Relaxed surfaces of CdPd5 (C2/m)

Miller indices refer to the conventional cell with roughly a = 4.8 Å, b = 8.4 Å, c = 9.3 Å, beta = 99.4°. A slab's termination, or an adsorbate's site, needn't be the most stable one. Unless it was free, the lattice is the bulk crystal's, which may come from another functional.

A (001) slab (2 Cd and 10 Pd atoms, net moment 1.6 μB), relaxed in r2SCAN:
12
Lattice="4.8389 0 0 -2.4126 4.1946 0 0 0 21.2911" pbc="T T F"
Cd 1.205 2.082 7.119
Pd 3.621 0.684 7.268
Pd -1.212 3.48 7.268
Pd 2.003 0.675 9.512
Pd -0.414 2.073 9.512
Pd 2.009 3.473 9.524
Pd 3.623 0.687 11.779
Pd 1.205 2.083 11.768
Pd -1.211 3.484 11.779
Pd 2.006 0.678 14.024
Pd -0.413 2.077 14.024
Cd 2.01 3.474 14.172

A (001) slab with H added as an adsorbate (6 Cd, 1 H and 30 Pd atoms, net moment 5.4 μB), relaxed in r2SCAN with the first 18 atoms held:
37
Lattice="-7.2515 4.1946 0 -0.0138 -8.3892 0 0 0 21.2911" pbc="T T F"
Cd -6.061 -2.112 5.869
Cd -1.222 -2.112 5.869
Cd -3.634 2.082 5.869
Pd -1.226 -4.909 6.018
Pd -3.644 -3.51 6.018
Pd -3.638 -0.714 6.018
Pd -6.057 0.684 6.018
Pd -1.218 0.684 6.018
Pd -6.051 3.48 6.018
Pd -0.428 -6.316 8.262
Pd -2.844 -4.916 8.274
Pd -5.262 -3.52 8.262
Pd -0.423 -3.52 8.262
Pd -2.84 -2.122 8.262
Pd -5.256 -0.721 8.274
Pd -0.417 -0.721 8.274
Pd -2.836 0.675 8.262
Pd -5.253 2.073 8.262
Pd -1.22 -4.91 10.53
Pd -3.643 -3.505 10.531
Pd -6.063 -2.114 10.543
Pd -1.22 -2.12 10.52
Pd -6.05 0.678 10.536
Pd -1.216 0.685 10.536
Pd -3.636 2.073 10.518
Pd -6.045 3.479 10.533
Pd -3.633 -0.712 10.553
Pd -0.407 -6.35 12.81
Pd -5.239 -3.539 12.783
Pd -0.409 -3.538 12.774
Pd -2.828 -2.145 12.783
Pd -2.807 0.645 12.815
Pd -5.238 2.057 12.775
Cd -2.837 -4.925 12.906
Cd -0.39 -0.764 12.92
Cd -5.244 -0.737 12.936
H -1.678 -6.932 13.81

A (001) slab with S added as an adsorbate (6 Cd, 30 Pd and 1 S atoms, net moment 5.2 μB), relaxed in r2SCAN with the first 18 atoms held:
37
Lattice="-7.2515 4.1946 0 -0.0138 -8.3892 0 0 0 21.2911" pbc="T T F"
Cd -6.061 -2.112 5.869
Cd -1.222 -2.112 5.869
Cd -3.634 2.082 5.869
Pd -1.226 -4.909 6.018
Pd -3.644 -3.51 6.018
Pd -3.638 -0.714 6.018
Pd -6.057 0.684 6.018
Pd -1.218 0.684 6.018
Pd -6.051 3.48 6.018
Pd -0.428 -6.316 8.262
Pd -2.844 -4.916 8.274
Pd -5.262 -3.52 8.262
Pd -0.423 -3.52 8.262
Pd -2.84 -2.122 8.262
Pd -5.256 -0.721 8.274
Pd -0.417 -0.721 8.274
Pd -2.836 0.675 8.262
Pd -5.253 2.073 8.262
Pd -1.223 -4.903 10.532
Pd -3.64 -3.506 10.533
Pd -6.052 -2.097 10.533
Pd -1.215 -2.101 10.524
Pd -3.64 -0.704 10.544
Pd -6.046 0.689 10.544
Pd -3.635 2.082 10.529
Pd -1.219 0.686 10.551
Pd -6.049 3.479 10.55
Pd -0.415 -6.321 12.771
Pd -5.272 -3.513 12.771
Pd -0.419 -3.52 12.757
Pd -2.843 -2.118 12.757
Pd -2.762 0.688 12.805
Pd -5.277 2.144 12.806
Cd -2.825 -4.884 12.921
Cd -5.29 -0.781 12.964
Cd -0.419 -0.727 12.956
S -4.247 1.022 14.5
